Relaxed structures: Si0.15625Ge0.84375/Si on Si0.25Ge0.75(001)

Each layer is strained to the substrate's lattice, and an alloy is one quasirandom cell.

A superlattice of the two layers (Ge40Si56), relaxed in r2SCAN:
96
Lattice="7.9139 0 0 0 7.9139 0 0 0 32.7923" pbc="T T T"
Ge 3.962 0.006 0.692
Si 7.908 0.013 0.69
Ge 7.908 3.944 0.689
Ge 3.962 3.952 0.691
Ge 1.948 0.008 2.082
Ge 5.965 0.034 2.107
Ge 5.937 3.925 2.131
Ge 1.975 3.95 2.108
Ge 1.993 1.973 3.533
Si 5.923 1.974 3.532
Ge 1.963 5.941 3.507
Ge 5.95 5.941 3.508
Si 3.984 1.975 4.884
Ge 7.887 1.979 4.936
Ge 3.957 5.94 4.902
Ge -0.001 5.936 4.96
Ge 3.962 0.031 6.291
Si 7.91 0.005 6.315
Ge 3.962 3.927 6.291
Si 7.911 3.952 6.315
Ge 1.955 0.009 7.695
Ge 5.961 0.004 7.7
Ge 1.951 3.949 7.701
Ge 5.965 3.953 7.707
Ge 1.964 1.975 9.132
Ge 5.95 1.974 9.131
Ge 1.968 5.94 9.126
Ge 5.946 5.94 9.126
Ge 3.957 1.978 10.531
Ge 3.962 5.936 10.537
Ge -0.001 1.95 10.573
Ge 7.909 5.962 10.578
Ge 3.962 0.004 11.957
Si 7.909 0.007 11.972
Ge 7.908 3.948 11.973
Ge 3.962 3.953 11.958
Ge 1.955 0.005 13.352
Ge 5.959 0.033 13.376
Ge 5.931 3.925 13.402
Ge 1.982 3.95 13.376
Ge 2.004 1.972 14.8
Si 5.912 1.972 14.8
Ge 1.974 5.94 14.776
Ge 5.939 5.941 14.777
Si 3.984 1.971 16.172
Ge 7.887 1.978 16.184
Ge 3.958 5.943 16.195
Ge 7.913 5.936 16.209
Si 3.962 0.027 17.54
Si 3.962 3.93 17.528
Si 7.91 0.006 17.566
Si 7.91 3.95 17.564
Si 1.986 0.01 18.867
Si 5.929 0.004 18.877
Si 1.988 3.947 18.863
Si 5.927 3.953 18.873
Si 1.98 1.979 20.201
Si 5.934 1.979 20.203
Si 1.983 5.935 20.183
Si 5.931 5.935 20.195
Si 0 1.979 21.523
Si 3.957 1.979 21.527
Si 0.002 5.935 21.513
Si 3.955 5.935 21.521
Si 0.001 3.959 22.846
Si 3.956 3.958 22.849
Si 0.001 7.912 22.845
Si 3.956 7.913 22.848
Si 1.978 0 24.173
Si 5.936 -0.001 24.172
Si 1.978 3.957 24.173
Si 5.936 3.958 24.172
Si 1.978 1.979 25.499
Si 5.935 1.979 25.499
Si 1.978 5.935 25.499
Si 5.935 5.935 25.499
Si 0 1.979 26.825
Si 3.956 1.98 26.827
Si 0 5.935 26.824
Si 3.956 5.934 26.825
Si 0 7.913 28.149
Si 3.956 7.912 28.15
Si 0 3.958 28.151
Si 3.956 3.958 28.157
Si 1.975 3.96 29.484
Si 5.938 3.958 29.48
Si 1.978 7.911 29.477
Si 5.935 7.912 29.472
Si 1.975 1.974 30.801
Si 5.938 1.974 30.798
Si 1.973 5.939 30.816
Si 5.941 5.939 30.805
Si 3.957 1.978 32.109
Si 7.913 1.954 32.124
Si 3.963 5.937 32.121
Si 7.907 5.959 32.146
